Relaxed structures from a DFT study of the perfect screw dislocation in InAs (F-43m)

They can include metastable forms and reference structures, such as a clean host or a free molecule. Learned potentials proposed many of the starting structures, and made any amorphous part.

A clean dipole's atoms and cell (144 As and 144 In atoms), relaxed in r2SCAN:
288
Lattice="22.9674 -21.1953 2.1598 22.2627 21.1953 -2.1636 0 0 8.6403" pbc="T T T"
As 29.986 10.189 -0.855
In 14.945 7.39 -0.673
As 14.958 10.035 -0.691
As 19.98 6.621 -0.554
In 22.473 7.531 -0.562
In 17.441 10.962 -0.569
In 24.954 11.096 -0.618
As 22.46 10.18 -0.55
As 17.432 13.609 -0.472
As 24.93 13.746 -0.486
In 27.417 14.687 -0.539
In 19.915 14.532 -0.414
As 19.855 17.172 -0.181
In 22.312 18.114 -0.136
As 41.475 -0.486 0.137
In 32.342 0.576 0.147
As 22.248 20.754 0.122
As 3.701 -0.376 0.2
In 43.939 0.454 0.172
In 29.989 -2.93 0.38
In 6.188 0.512 0.382
In 38.82 3.874 0.487
As 6.129 3.155 0.579
As 36.33 2.926 0.657
As 10.331 -7.751 0.826
In 8.636 3.978 0.769
As 8.648 6.637 0.855
In 33.79 7.441 0.883
As 33.797 10.086 0.919
In 32.839 -10.146 1.216
In 11.163 7.42 1.238
As 11.176 10.069 1.197
As 32.801 -7.462 1.315
In 31.27 4.114 1.303
As 31.252 6.737 1.25
As 13.729 2.983 1.423
In 13.676 10.937 1.423
In 28.739 11.115 1.352
In 35.317 -6.645 1.52
As 28.76 3.225 1.528
As 16.211 6.552 1.518
In 26.233 7.572 1.489
As 26.233 10.224 1.513
As 28.776 13.779 1.497
As 11.524 -0.629 1.569
In 16.213 3.902 1.615
As 23.738 6.661 1.594
In 18.703 7.461 1.599
As 18.693 10.11 1.603
In 21.183 11.022 1.623
As 9.162 -4.172 1.732
As 35.17 -3.966 1.732
In 28.671 0.595 1.724
As 21.264 3.092 1.724
In 23.751 4.012 1.683
As 21.157 13.667 1.742
In 16.164 14.504 1.676
In 23.642 14.59 1.713
In 37.72 -3.147 1.932
As 26.247 -0.421 1.906
In 13.937 0.372 1.977
In 21.341 0.451 1.989
As 23.481 17.218 2.034
As 5.069 -3.882 2.134
As 18.868 -0.474 2.066
As 23.833 -3.981 2.239
In 26.292 -3.083 2.165
As 37.604 -0.504 2.151
In 11.589 -3.213 2.304
In 18.958 -3.116 2.297
In 40.126 0.4 2.267
As 16.483 -4.041 2.42
In 2.446 0.492 2.374
As 21.507 -7.532 2.533
As 21.613 -18.099 2.559
In 24.102 -17.183 2.597
In 16.519 -6.686 2.597
In 23.994 -6.61 2.562
As 7.397 -0.255 2.601
As 40.098 3.034 2.625
As 24.085 -14.533 2.683
In 19.048 -13.745 2.677
As 19.041 -11.094 2.674
In 21.532 -10.178 2.653
In 4.878 4.045 2.734
As 16.555 -14.665 2.755
In 26.574 -13.611 2.786
As 26.583 -10.961 2.762
As 14.037 -7.601 2.813
As 29.126 -7.404 2.776
In 14.033 -10.247 2.853
In 29.086 -10.063 2.925
In 8.984 -6.673 2.859
In 35.063 3.861 2.919
As 9.914 3.219 2.999
As 35.076 6.514 2.974
In 7.359 -2.841 3.111
In 32.419 0.59 3.091
In 32.486 11.051 3.061
In 29.972 -2.845 3.324
In 9.807 0.598 3.343
As 32.53 3.208 3.438
In 12.442 3.898 3.514
As 12.439 6.561 3.461
In 29.992 7.57 3.46
As 29.99 10.224 3.486
As 36.649 -7.61 3.622
In 31.6 -6.67 3.576
As 27.487 6.706 3.642
In 14.937 7.441 3.647
As 14.924 10.096 3.628
In 27.499 4.059 3.701
In 24.95 11.075 3.696
As 30.01 -0.261 3.835
As 17.488 3.025 3.811
As 25.015 3.142 3.847
As 19.969 6.593 3.765
In 22.462 7.51 3.756
As 22.458 10.159 3.767
In 17.422 10.987 3.752
As 24.942 13.72 3.826
In 27.44 14.638 3.753
In 19.982 3.945 3.864
As 17.397 13.638 3.851
In 19.887 14.554 3.913
As 39.096 -4.044 4.013
In 34.205 -3.213 4.131
In 41.571 -3.119 4.135
In 25.063 0.497 4.06
As 22.602 -0.437 4.15
In 17.513 0.393 4.167
As 19.797 17.196 4.159
In 22.276 18.125 4.231
As 27.682 -3.884 4.303
In 3.677 -3.079 4.27
As 14.992 -0.511 4.283
In 22.666 -3.077 4.408
As 41.482 -0.477 4.364
In 43.955 0.448 4.442
As 20.209 -4.019 4.455
In 15.106 -3.152 4.503
As 3.632 -0.418 4.529
In 36.554 0.371 4.465
As 22.195 20.768 4.459
As 25.362 -18.062 4.748
In 20.333 -17.244 4.733
As 17.785 -7.581 4.747
In 20.268 -6.659 4.688
As 31.778 -4.171 4.705
As 12.555 -3.966 4.704
In 6.056 0.597 4.714
As 20.319 -14.593 4.832
In 22.813 -13.676 4.839
As 22.807 -11.024 4.826
In 17.797 -10.226 4.843
As 25.281 -7.453 4.763
In 27.767 -6.51 4.815
In 38.827 3.906 4.828
In 15.308 -13.796 4.946
In 25.301 -10.105 4.896
In 12.701 -6.646 4.917
As 34.141 -0.63 4.865
As 6.144 3.227 4.91
As 27.827 -14.508 4.952
As 15.315 -11.153 4.965
As 36.345 2.981 5.026
In 30.329 -13.656 5.131
As 30.341 -11.013 5.114
As 10.185 -7.461 5.122
In 8.655 4.115 5.14
As 8.637 6.738 5.189
In 33.775 7.416 5.151
As 33.779 10.067 5.15
In 32.885 -10.358 5.526
As 32.945 -7.75 5.607
As 31.263 6.638 5.574
In 11.172 7.439 5.597
As 11.171 10.085 5.601
In 31.251 3.978 5.664
In 28.71 11.116 5.684
In 35.436 -6.88 5.832
As 13.716 2.925 5.764
As 16.204 6.535 5.821
In 26.215 7.572 5.81
As 26.214 10.218 5.84
In 13.677 10.93 5.804
As 28.744 3.156 5.855
In 16.204 3.879 5.938
As 23.727 6.655 5.916
In 18.698 7.457 5.913
As 18.697 10.11 5.906
In 21.19 11.027 5.933
As 28.728 13.759 5.856
As 35.623 -4.276 6.049
As 21.259 3.092 6.04
In 23.748 4.006 6
As 21.175 13.677 6.042
In 16.149 14.488 6.034
In 23.663 14.607 6.017
In 7.372 -2.933 6.055
In 28.803 0.513 6.053
As 26.315 -0.374 6.235
In 37.989 -3.179 6.251
As 18.859 -0.488 6.3
In 21.323 0.452 6.262
In 9.724 0.571 6.287
As 23.59 17.243 6.34
As 4.959 -3.948 6.402
In 26.425 -3.008 6.45
As 37.938 -0.543 6.495
In 13.849 0.343 6.546
As 16.455 -4.07 6.615
As 23.943 -3.949 6.573
In 18.92 -3.129 6.559
In 40.354 0.426 6.592
In 2.414 0.488 6.7
As 7.327 -0.379 6.812
As 21.613 -18.107 6.87
In 24.1 -17.189 6.912
As 21.528 -7.515 6.872
In 16.498 -6.711 6.883
In 24.016 -6.585 6.896
As 40.141 3.045 6.937
As 24.084 -14.542 6.999
In 19.057 -13.727 7.004
As 19.052 -11.077 7.01
In 21.545 -10.164 6.981
As 14.014 -7.629 7.007
As 16.565 -14.638 7.099
In 26.578 -13.635 7.105
As 26.567 -10.988 7.075
In 14.024 -10.276 7.113
As 29.082 -7.45 7.056
In 11.528 -3.31 7.103
In 4.873 4.059 7.057
In 29.067 -10.098 7.226
As 31.703 -4.155 7.245
As 9.898 3.077 7.273
In 35.011 3.9 7.266
As 35.035 6.559 7.299
In 8.995 -6.765 7.433
As 34.184 -0.698 7.405
In 32.533 10.836 7.385
In 31.608 -6.769 7.643
As 11.572 -0.696 7.668
In 29.972 7.55 7.744
As 9.089 -4.151 7.832
As 32.515 3.087 7.805
In 12.401 3.864 7.812
As 12.442 6.513 7.776
As 27.474 6.687 7.947
In 34.141 -3.312 7.973
In 27.484 4.045 8.02
As 36.632 -7.621 8.069
As 17.523 3.055 8.136
As 25 3.128 8.166
In 20.005 3.977 8.185
As 29.943 -0.375 8.264
In 25.027 0.482 8.377
As 39.072 -4.067 8.463
In 41.536 -3.127 8.517
As 22.546 -0.432 8.455
In 36.462 0.343 8.523
In 17.737 0.435 8.481
In 3.81 -3.011 8.625
As 15.321 -0.535 8.581
As 27.576 -3.947 8.672
In 22.627 -3.074 8.683
As 20.149 -4.003 8.756
In 15.373 -3.172 8.824
In 20.238 -6.646 9.002
As 13.009 -4.274 9.027
As 25.356 -18.06 9.071
In 20.358 -17.225 9.052
As 20.334 -14.583 9.15
As 22.814 -11.028 9.147
As 17.748 -7.562 9.065
As 25.295 -7.471 9.086
In 22.825 -13.675 9.158
In 17.77 -10.214 9.165
In 25.306 -10.116 9.216
In 12.821 -6.878 9.243
In 27.794 -6.557 9.155
As 27.838 -14.489 9.289
In 15.279 -13.763 9.273
As 15.271 -11.106 9.291
As 30.339 -10.964 9.442
In 30.34 -13.615 9.492

A clean dipole's atoms and cell (144 As and 144 In atoms), relaxed in r2SCAN:
288
Lattice="23.0662 -21.1746 2.1574 22.0731 21.1746 -2.1668 0 0 8.6403" pbc="T T T"
As 13.294 10.069 -1
In 15.834 10.783 -0.778
In 30.85 11.167 -0.758
In 28.323 7.613 -0.7
As 15.894 13.391 -0.713
As 25.843 6.656 -0.614
In 20.803 7.44 -0.627
As 20.795 10.092 -0.595
As 28.342 10.261 -0.628
In 23.282 11.015 -0.545
As 23.243 13.659 -0.381
In 18.304 14.447 -0.443
In 25.722 14.599 -0.39
As 18.325 17.086 -0.134
As 25.483 17.221 -0.037
In 20.733 18.065 -0.004
As 2.086 -0.43 0.352
In 4.566 0.494 0.446
In 42.208 0.375 0.451
As 39.73 -0.57 0.617
As 9.539 -0.245 0.616
As 4.525 3.142 0.566
In 6.997 4.086 0.683
As 11.907 -3.99 0.752
In 37.126 3.889 0.836
In 12.041 0.492 0.931
As 37.13 6.541 0.919
In 9.507 7.559 0.878
In 11.38 -6.588 1.033
As 12.058 3.134 0.976
In 33.835 -6.579 1.106
In 12.017 10.967 1.121
In 9.547 -2.824 1.193
As 34.605 3.129 1.173
As 14.567 6.553 1.223
As 33.924 -3.934 1.301
In 34.561 0.49 1.253
In 14.57 3.905 1.302
In 32.079 7.557 1.265
In 29.574 4.083 1.434
As 29.571 6.722 1.437
In 17.07 7.397 1.43
As 17.063 10.04 1.447
As 32.072 10.205 1.361
As 32.054 -0.302 1.54
As 19.587 2.994 1.529
As 22.073 6.578 1.536
In 24.563 7.504 1.545
As 8.834 -7.341 1.599
As 17.111 -0.621 1.561
As 27.106 3.134 1.588
In 22.076 3.929 1.601
As 24.554 10.151 1.599
In 19.549 10.949 1.577
In 27.038 11.083 1.551
In 19.604 0.344 1.7
As 19.523 13.594 1.733
As 27.012 13.722 1.725
As 24.67 -0.429 1.802
In 27.153 0.484 1.758
In 21.996 14.528 1.814
As 22.375 -4.015 2.143
As 29.578 -3.975 2.064
In 24.834 -3.063 2.093
In 5.879 -3.073 2.207
As 21.879 17.159 2.166
In 24.337 18.112 2.211
In 17.363 -3.164 2.419
In 22.492 -6.647 2.494
In 31.86 -2.789 2.464
In 0.831 0.45 2.539
As 20.018 -7.583 2.575
As 27.509 -7.452 2.583
In 30.005 -6.542 2.632
As 43.501 -0.5 2.564
As 5.859 -0.408 2.56
In 22.588 -17.234 2.71
As 25.052 -11.022 2.707
In 20.044 -10.229 2.731
As 20.1 -18.157 2.786
As 22.576 -14.587 2.773
In 25.065 -13.668 2.758
In 27.536 -10.09 2.759
In 8.297 0.66 2.755
In 40.879 3.877 2.797
As 30.064 -14.45 2.857
In 17.561 -13.785 2.878
As 17.558 -11.14 2.862
As 32.567 -10.968 2.942
As 37.71 -4.239 2.856
In 38.357 0.308 2.851
As 8.257 3.276 2.87
In 15.04 -6.828 3.001
As 38.379 2.973 2.957
In 12.822 -3.135 3.102
As 13.259 -0.491 3.126
In 10.785 4.035 3.098
As 10.784 6.68 3.07
In 35.864 7.431 3.115
In 12.514 -10.206 3.191
As 12.514 -7.567 3.198
As 35.084 -7.568 3.272
As 35.829 -0.489 3.34
In 13.305 7.456 3.35
As 13.284 10.107 3.32
In 35.393 -3.134 3.366
In 33.35 4.026 3.369
As 33.344 6.668 3.396
In 37.609 -6.83 3.467
As 15.811 2.966 3.508
In 15.766 11.001 3.546
As 15.141 -4.238 3.611
In 15.786 0.303 3.613
As 30.823 3.271 3.598
As 18.336 6.493 3.586
In 28.322 7.594 3.62
In 30.822 11.142 3.563
As 15.727 13.678 3.618
In 30.864 0.656 3.714
In 18.32 3.845 3.668
In 25.849 4.018 3.74
As 25.835 6.665 3.704
In 20.818 7.432 3.695
As 20.818 10.081 3.73
As 28.32 10.242 3.69
In 7.435 -6.542 3.839
As 23.362 3.093 3.772
In 23.302 11.01 3.779
As 20.927 -0.494 3.899
As 28.427 -0.41 3.91
In 23.399 0.45 3.933
As 23.28 13.656 3.94
In 18.235 14.49 3.877
In 25.758 14.604 3.936
In 39.933 -3.165 4.045
In 9.291 -2.788 4.005
As 18.006 17.128 4.14
As 25.978 -3.954 4.342
In 21.228 -3.104 4.31
In 28.448 -3.075 4.263
As 25.597 17.227 4.336
In 20.504 18.054 4.283
As 18.821 -4.086 4.442
As 7.01 -3.974 4.405
As 23.739 -7.518 4.688
In 26.217 -6.575 4.696
As 2.101 -0.429 4.67
In 4.583 0.484 4.712
In 18.802 -6.726 4.751
In 42.175 0.345 4.757
As 23.863 -18.082 4.856
In 26.349 -17.154 4.888
As 26.341 -14.507 4.924
In 21.299 -13.735 4.936
As 21.29 -11.084 4.904
As 28.841 -10.921 4.935
In 23.778 -10.163 4.852
As 31.403 -7.342 4.872
As 39.681 -0.621 4.901
As 9.484 -0.302 4.928
As 4.537 3.134 4.883
As 18.804 -14.64 5.044
In 28.828 -13.572 5.009
As 16.392 -7.782 5.022
In 7.006 4.084 5.034
As 7.005 6.724 5.033
In 16.333 -10.389 5.087
In 31.347 -10.009 5.063
As 11.354 -3.933 5.169
In 11.991 0.49 5.212
In 37.14 3.905 5.167
As 37.136 6.553 5.248
In 9.514 7.562 5.2
As 13.794 -11.102 5.311
In 32.116 -2.825 5.276
As 12.035 3.129 5.292
In 11.265 -6.577 5.364
In 33.95 -6.59 5.435
In 34.61 0.492 5.536
As 34.628 3.134 5.492
As 14.56 6.541 5.54
In 12.026 10.985 5.462
In 14.556 3.889 5.624
In 32.082 7.565 5.591
As 34.477 -3.991 5.715
In 17.066 7.39 5.704
As 17.065 10.035 5.673
As 32.081 10.216 5.676
As 17.162 -0.569 5.848
In 29.569 4.088 5.786
As 29.573 6.727 5.767
As 8.765 -7.377 5.929
As 32.108 -0.245 5.852
As 19.606 3.02 5.858
As 27.097 3.142 5.903
In 22.095 3.943 5.922
As 22.085 6.591 5.866
In 24.574 7.516 5.875
As 24.57 10.165 5.932
In 19.543 10.953 5.876
In 27.056 11.105 5.879
In 19.64 0.377 6.019
In 27.137 0.494 6.023
As 19.524 13.6 6.005
As 15.119 -4.229 6.105
As 24.656 -0.429 6.119
As 27.041 13.751 6.064
In 22 14.53 6.108
As 29.905 -3.869 6.393
As 21.823 17.165 6.386
In 17.491 -3.144 6.494
In 24.766 -3.058 6.488
In 24.269 18.116 6.457
As 22.32 -4.01 6.559
In 5.977 -2.988 6.649
In 22.497 -6.644 6.838
As 20.021 -7.572 6.944
As 27.536 -7.425 6.881
In 30.028 -6.48 6.927
As 43.474 -0.498 6.878
As 5.802 -0.361 6.897
In 0.825 0.436 6.851
In 22.576 -17.243 7.024
As 25.063 -11.012 7.017
As 20.085 -18.178 7.087
As 22.575 -14.593 7.083
In 25.064 -13.662 7.076
In 20.042 -10.218 7.073
In 27.55 -10.071 7.063
In 15.052 -6.763 7.058
In 12.897 -3.03 7.115
In 8.265 0.552 7.079
In 40.893 3.843 7.117
In 17.567 -13.777 7.248
In 38.388 0.281 7.183
As 8.264 3.194 7.197
As 17.564 -11.134 7.278
As 32.577 -10.961 7.27
As 38.39 2.953 7.276
As 13.276 -0.425 7.42
In 10.772 4.009 7.427
As 10.77 6.654 7.393
In 35.87 7.454 7.436
In 12.523 -10.189 7.489
As 12.546 -7.544 7.453
As 35.115 -7.544 7.656
As 35.844 -0.429 7.686
In 33.346 4.018 7.679
As 33.35 6.666 7.714
In 13.289 7.428 7.669
As 15.819 2.961 7.827
In 15.82 0.287 7.919
As 30.839 3.198 7.913
As 18.31 6.533 7.907
In 37.621 -6.764 8.049
In 35.465 -3.032 7.993
In 30.837 0.556 8.029
In 18.314 3.876 7.985
As 23.354 3.081 8.098
In 25.844 4.002 8.068
In 7.459 -6.479 8.184
As 20.909 -0.503 8.225
As 28.373 -0.359 8.213
In 23.397 0.436 8.261
In 28.548 -2.986 8.461
As 26.095 -3.947 8.609
In 40.06 -3.145 8.613
As 7.336 -3.868 8.717
In 21.002 -3.125 8.664
As 18.503 -4.047 8.809
As 23.777 -7.516 9.008
In 26.256 -6.571 9.01
As 37.688 -4.229 9.003
In 18.731 -6.686 9.072
As 23.846 -18.093 9.172
In 26.337 -17.175 9.198
As 26.329 -14.522 9.241
As 21.315 -11.093 9.219
In 23.799 -10.162 9.169
As 31.333 -7.377 9.182
In 21.316 -13.742 9.254
In 28.809 -13.571 9.324
As 28.813 -10.926 9.255
As 16.222 -7.498 9.332
As 18.834 -14.683 9.363
In 16.26 -10.175 9.405
In 31.318 -10.033 9.38
As 13.778 -11.07 9.633

A clean dipole's atoms and cell (144 As and 144 In atoms), relaxed in r2SCAN:
288
Lattice="22.8467 -21.145 1.8362 22.2182 21.145 -2.2256 0 0 8.6403" pbc="T T T"
In 30.837 11.058 -1.045
In 28.342 7.528 -0.906
As 18.342 6.569 -0.787
As 25.85 6.637 -0.758
As 28.342 10.173 -0.833
In 15.818 10.971 -0.824
In 20.836 7.465 -0.718
As 20.832 10.11 -0.692
In 23.324 11.014 -0.683
As 15.804 13.611 -0.728
In 25.786 14.579 -0.562
As 23.302 13.657 -0.513
In 18.291 14.492 -0.53
As 18.207 17.122 -0.22
As 25.694 17.202 -0.133
In 20.671 18.047 -0.134
In 42.174 0.399 -0.016
As 39.701 -0.537 0.079
As 33.662 -3.879 0.27
As 2.116 -0.425 0.309
In 4.6 0.478 0.389
In 37.142 3.905 0.413
In 33.65 -6.531 0.542
As 37.127 6.557 0.528
In 34.621 0.415 0.621
As 4.58 3.122 0.585
As 9.591 -0.446 0.667
As 34.634 3.06 0.699
In 11.146 -6.764 0.77
In 7.062 4.029 0.785
As 7.066 6.669 0.779
In 32.096 7.484 0.926
In 9.576 7.502 0.966
As 32.113 10.128 1.047
In 12.06 11.033 1.032
As 12.095 3.042 1.146
As 11.258 -4.153 1.188
In 12.075 0.385 1.221
As 14.583 6.575 1.193
As 29.599 6.643 1.228
In 14.594 3.924 1.317
In 29.598 4.002 1.269
As 17.076 10.091 1.347
As 8.638 -7.445 1.431
In 36.018 -3.092 1.401
As 22.103 6.608 1.445
In 17.082 7.446 1.356
In 24.594 7.51 1.412
In 27.082 11.056 1.36
As 32.18 -0.407 1.458
As 19.628 3.068 1.488
As 27.112 3.117 1.468
In 22.118 3.966 1.521
As 24.589 10.154 1.462
In 19.569 10.975 1.47
As 17.19 -0.486 1.585
As 19.55 13.616 1.616
As 27.055 13.703 1.556
As 24.669 -0.432 1.74
In 19.67 0.429 1.665
In 27.148 0.478 1.671
In 22.032 14.527 1.673
As 22.278 -3.971 2.043
In 17.435 -3.101 1.993
As 21.926 17.158 1.993
In 24.389 18.086 2.03
As 15.016 -4.069 2.088
In 24.764 -3.063 2.071
As 43.446 -0.473 2.108
As 29.8 -3.919 2.232
In 5.953 -3.006 2.222
As 19.87 -7.518 2.301
In 22.356 -6.611 2.269
In 32.271 -2.988 2.27
In 38.398 0.333 2.299
As 19.935 -18.104 2.418
In 22.421 -17.193 2.371
As 24.903 -10.997 2.431
In 19.892 -10.163 2.434
As 27.379 -7.453 2.364
In 14.924 -6.701 2.437
As 22.418 -14.547 2.452
In 24.908 -13.643 2.471
In 27.395 -10.099 2.499
In 29.877 -6.568 2.478
In 0.86 0.451 2.493
As 38.397 2.988 2.522
In 17.406 -13.713 2.561
As 17.402 -11.065 2.555
As 35.932 -0.619 2.602
As 5.839 -0.383 2.561
As 32.412 -10.991 2.696
In 35.881 7.417 2.745
As 12.496 -7.714 2.797
As 34.905 -7.462 2.759
In 8.332 0.454 2.801
In 12.427 -10.322 2.856
As 8.337 3.108 2.938
In 33.354 3.949 2.926
As 33.371 6.597 3.038
As 10.832 6.596 3.16
As 13.317 10.125 3.227
In 37.392 -6.648 3.26
In 10.836 3.942 3.265
In 13.328 7.474 3.324
In 30.86 11.074 3.262
As 30.869 3.131 3.409
In 28.349 7.539 3.413
As 13.407 -0.534 3.485
As 15.863 3.043 3.511
As 18.344 6.575 3.533
As 28.359 10.188 3.483
In 15.817 10.969 3.496
As 37.324 -4.017 3.554
In 30.886 0.492 3.62
In 18.357 3.931 3.625
In 25.86 3.999 3.629
As 25.856 6.644 3.563
In 20.837 7.466 3.601
As 20.828 10.109 3.628
In 23.317 11.01 3.638
As 15.805 13.61 3.591
In 7.316 -6.504 3.709
As 11.255 -4.149 3.731
In 15.883 0.394 3.686
As 23.374 3.094 3.694
In 39.802 -3.134 3.802
As 28.41 -0.409 3.847
As 23.289 13.649 3.81
In 18.292 14.492 3.788
In 25.771 14.565 3.766
As 20.931 -0.459 3.86
In 23.413 0.453 3.879
In 13.662 -3.129 4.12
As 18.222 17.124 4.099
As 18.567 -4.001 4.229
In 21.045 -3.089 4.196
As 25.587 17.183 4.176
In 20.692 18.045 4.191
As 7.215 -3.896 4.35
As 26.046 -3.943 4.261
In 28.525 -3.023 4.331
In 42.172 0.399 4.303
As 23.621 -7.487 4.445
As 39.696 -0.53 4.4
As 23.678 -18.054 4.522
In 18.633 -6.642 4.461
In 26.109 -6.584 4.494
In 18.668 -17.243 4.605
In 26.167 -17.155 4.579
As 26.166 -14.508 4.637
In 21.156 -13.686 4.616
As 21.152 -11.038 4.59
In 23.642 -10.132 4.577
As 16.153 -7.551 4.617
As 33.659 -3.878 4.592
As 2.121 -0.43 4.628
As 18.667 -14.594 4.697
As 28.655 -10.957 4.685
In 16.154 -10.196 4.734
As 31.153 -7.436 4.679
In 37.15 3.871 4.731
In 28.654 -13.601 4.751
In 31.159 -10.089 4.823
In 11.144 -6.65 4.835
In 4.603 0.482 4.751
In 33.65 -6.53 4.863
In 34.619 0.408 4.941
As 4.577 3.124 4.905
As 37.151 6.514 4.85
As 13.671 -11.086 5.028
As 9.599 -0.281 5.041
As 34.634 3.052 5.018
In 7.068 4.011 5.065
As 7.069 6.655 5.083
In 32.109 7.507 5.246
In 9.517 -2.897 5.325
In 9.574 7.503 5.283
As 32.109 10.159 5.374
In 12.061 11.032 5.351
As 12.113 3.042 5.471
As 14.588 6.582 5.516
As 29.609 6.659 5.548
In 12.128 0.382 5.573
In 14.604 3.932 5.64
In 29.605 4.015 5.588
As 8.695 -7.414 5.715
In 36.015 -3.093 5.723
In 17.086 7.451 5.678
In 24.588 7.502 5.732
As 17.077 10.095 5.669
In 27.077 11.044 5.677
As 32.177 -0.411 5.779
As 19.617 3.053 5.808
As 27.119 3.125 5.788
In 22.107 3.956 5.842
As 22.097 6.6 5.765
As 24.584 10.145 5.779
In 19.571 10.978 5.792
As 17.159 -0.493 5.898
As 19.549 13.619 5.938
As 27.063 13.685 5.871
In 19.652 0.409 5.987
In 27.155 0.485 5.991
In 22.03 14.529 5.997
As 24.678 -0.428 6.06
In 17.216 -3.117 6.324
As 21.937 17.16 6.331
As 14.701 -4.024 6.441
As 22.328 -3.978 6.361
In 24.799 -3.058 6.391
As 43.443 -0.475 6.426
In 24.405 18.088 6.394
In 5.821 -3.061 6.487
As 19.889 -7.528 6.624
In 22.371 -6.618 6.592
As 29.791 -3.919 6.553
In 32.264 -2.991 6.591
In 38.398 0.333 6.626
As 19.932 -18.102 6.741
In 22.419 -17.19 6.697
As 27.375 -7.45 6.685
As 22.413 -14.544 6.774
In 24.905 -13.642 6.789
As 24.899 -10.996 6.751
In 19.904 -10.172 6.753
In 27.391 -10.096 6.824
In 14.867 -6.66 6.757
In 29.874 -6.568 6.798
In 0.856 0.444 6.808
In 17.419 -13.724 6.879
As 17.419 -11.079 6.872
As 35.931 -0.619 6.925
As 5.879 -0.412 6.882
As 38.396 2.988 6.856
As 32.412 -10.991 7.015
In 35.877 7.418 7.02
As 34.905 -7.463 7.078
As 12.345 -7.437 7.087
In 12.367 -10.114 7.169
In 8.338 0.587 7.183
In 33.354 3.949 7.243
As 8.319 3.205 7.273
As 33.371 6.596 7.354
As 10.835 6.61 7.477
As 13.318 10.131 7.548
In 37.393 -6.65 7.579
In 10.844 3.959 7.579
In 13.33 7.482 7.644
As 30.869 3.131 7.728
As 13.396 -0.595 7.841
As 15.855 3.022 7.835
As 37.325 -4.018 7.871
In 30.886 0.493 7.94
In 18.349 3.922 7.946
In 25.858 3.994 7.948
In 7.339 -6.551 7.994
In 15.876 0.366 8.019
As 23.373 3.091 8.012
In 39.803 -3.139 8.116
As 20.931 -0.459 8.176
As 28.41 -0.408 8.169
In 23.413 0.45 8.195
In 9.475 -2.941 8.278
As 18.575 -4.012 8.46
In 21.048 -3.093 8.47
As 7.074 -3.96 8.611
As 26.046 -3.94 8.595
In 13.549 -3.164 8.696
In 28.525 -3.022 8.658
As 23.684 -18.058 8.84
As 23.623 -7.487 8.774
In 18.622 -6.648 8.763
In 26.111 -6.581 8.818
In 18.665 -17.241 8.928
In 26.172 -17.149 8.902
In 21.155 -13.683 8.942
As 21.152 -11.036 8.919
In 23.641 -10.132 8.902
As 16.144 -7.564 8.895
As 18.666 -14.592 9.026
As 26.166 -14.505 8.955
As 28.658 -10.97 9.002
In 16.155 -10.208 9.036
As 31.152 -7.437 8.998
In 28.662 -13.618 9.065
In 31.159 -10.091 9.142
As 13.66 -11.083 9.259
